Relaxed structures: FrRb2TaTe4

One point defect at a time was put into FrRb2TaTe4: Rb vacancy; Ta vacancy; H interstitial. The perfect cell has 32 atoms. Its lattice was held, and the atoms relaxed.

FrRb2TaTe4 (I-42m), relaxed in r2SCAN:
{"group": "I-42m", "cell": {"a": 8.875, "c": 9.419}, "sites": [["Fr", "2a", 0, 0, 0], ["Rb", "4c", 0, 0.5, 0], ["Ta", "2b", 0, 0, 0.5], ["Te", "8i", 0.1711, 0.1711, 0.3396]]}

FrRb2TaTe4 (I-42m), relaxed in r2SCAN+D3(BJ)-ATM:
{"group": "I-42m", "cell": {"a": 8.781, "c": 9.323}, "sites": [["Fr", "2a", 0, 0, 0], ["Rb", "4c", 0, 0.5, 0], ["Ta", "2b", 0, 0, 0.5], ["Te", "8i", 0.1727, 0.1727, 0.3379]]}

A neutral Rb vacancy in FrRb2TaTe4 (I-42m), 32-atom cell, relaxed in r2SCAN:
{"group": "F222", "cell": {"a": 17.751, "b": 17.751, "c": 18.838}, "sites": [["Fr", "8e", 0.2457, 0, 0.5], ["Fr", "8j", 0.0001, 0.25, 0.75], ["Rb", "4a", 0, 0, 0], ["Rb", "4c", 0.25, 0.25, 0.25], ["Rb", "4d", 0.25, 0.25, 0.75], ["Rb", "8g", 0, 0, 0.2976], ["Rb", "8h", 0.25, 0.25, 0.5009], ["Ta", "8f", 0, 0.2461, 0.5], ["Ta", "8i", 0.25, 0.0054, 0.75], ["Te", "16k", 0.0852, 0.16, 0.4205], ["Te", "16k", 0.0853, 0.1674, 0.9209], ["Te", "16k", 0.1572, 0.079, 0.1763], ["Te", "16k", 0.172, 0.0928, 0.6655]]}

A neutral Rb vacancy in FrRb2TaTe4 (I-42m), 32-atom cell, relaxed in PBEsol:
{"group": "F222", "cell": {"a": 17.414, "b": 17.414, "c": 18.454}, "sites": [["Fr", "8e", 0.2357, 0, 0.5], ["Fr", "8j", 0.0024, 0.25, 0.75], ["Rb", "4a", 0, 0, 0], ["Rb", "4c", 0.25, 0.25, 0.25], ["Rb", "4d", 0.25, 0.25, 0.75], ["Rb", "8g", 0, 0, 0.278], ["Rb", "8h", 0.25, 0.25, 0.0109], ["Ta", "8f", 0, 0.2439, 0.5], ["Ta", "8i", 0.25, 0.0036, 0.75], ["Te", "16k", 0.0829, 0.1558, 0.4168], ["Te", "16k", 0.0889, 0.1686, 0.9212], ["Te", "16k", 0.1601, 0.0819, 0.1697], ["Te", "16k", 0.1672, 0.0923, 0.6677]]}

A neutral Rb vacancy in FrRb2TaTe4 (I-42m), 32-atom cell, relaxed in r2SCAN+D3(BJ)-ATM:
{"group": "F222", "cell": {"a": 17.562, "b": 17.562, "c": 18.646}, "sites": [["Fr", "8e", 0.2454, 0, 0.5], ["Fr", "8j", 0.0003, 0.25, 0.25], ["Rb", "4a", 0, 0, 0], ["Rb", "4c", 0.25, 0.25, 0.25], ["Rb", "4d", 0.25, 0.25, 0.75], ["Rb", "8g", 0, 0, 0.2905], ["Rb", "8h", 0.25, 0.25, 0.0051], ["Ta", "8f", 0, 0.2439, 0.5], ["Ta", "8i", 0.25, 0.0042, 0.75], ["Te", "16k", 0.0846, 0.156, 0.4194], ["Te", "16k", 0.0869, 0.1685, 0.9209], ["Te", "16k", 0.157, 0.0808, 0.1741], ["Te", "16k", 0.1706, 0.0926, 0.6656]]}

A neutral Ta vacancy in FrRb2TaTe4 (I-42m), 32-atom cell, spin-polarized, relaxed in r2SCAN:
{"group": "I-4m2", "cell": {"a": 12.552, "c": 18.838}, "sites": [["Fr", "4e", 0, 0, 0.2267], ["Fr", "4f", 0, 0.5, 0.5022], ["Rb", "8g", 0.2425, 0.2425, 0.5], ["Rb", "8h", 0.2488, 0.2512, 0.75], ["Ta", "2b", 0, 0, 0.5], ["Ta", "2c", 0, 0.5, 0.25], ["Ta", "2d", 0, 0.5, 0.75], ["Te", "8i", 0, 0.1565, 0.0384], ["Te", "8i", 0, 0.1663, 0.5848], ["Te", "8i", 0, 0.3285, 0.8298], ["Te", "8i", 0, 0.3286, 0.33]]}

A neutral Ta vacancy in FrRb2TaTe4 (I-42m), 32-atom cell, spin-polarized, relaxed in PBEsol:
{"group": "I-4m2", "cell": {"a": 12.314, "c": 18.454}, "sites": [["Fr", "4e", 0, 0, 0.2285], ["Fr", "4f", 0, 0.5, 0.5022], ["Rb", "8g", 0.2423, 0.2423, 0.5], ["Rb", "8h", 0.2488, 0.2512, 0.75], ["Ta", "2b", 0, 0, 0.5], ["Ta", "2c", 0, 0.5, 0.25], ["Ta", "2d", 0, 0.5, 0.75], ["Te", "8i", 0, 0.1562, 0.0391], ["Te", "8i", 0, 0.1678, 0.587], ["Te", "8i", 0, 0.3263, 0.8317], ["Te", "8i", 0, 0.3266, 0.3316]]}

A neutral Ta vacancy in FrRb2TaTe4 (I-42m), 32-atom cell, spin-polarized, relaxed in r2SCAN+D3(BJ)-ATM:
{"group": "I-4m2", "cell": {"a": 12.418, "c": 18.646}, "sites": [["Fr", "4e", 0, 0, 0.2272], ["Fr", "4f", 0, 0.5, 0.5021], ["Rb", "8g", 0.2426, 0.2426, 0.5], ["Rb", "8h", 0.2489, 0.2511, 0.75], ["Ta", "2b", 0, 0, 0.5], ["Ta", "2c", 0, 0.5, 0.25], ["Ta", "2d", 0, 0.5, 0.75], ["Te", "8i", 0, 0.1573, 0.0394], ["Te", "8i", 0, 0.1676, 0.586], ["Te", "8i", 0, 0.3269, 0.8307], ["Te", "8i", 0, 0.3271, 0.3309]]}
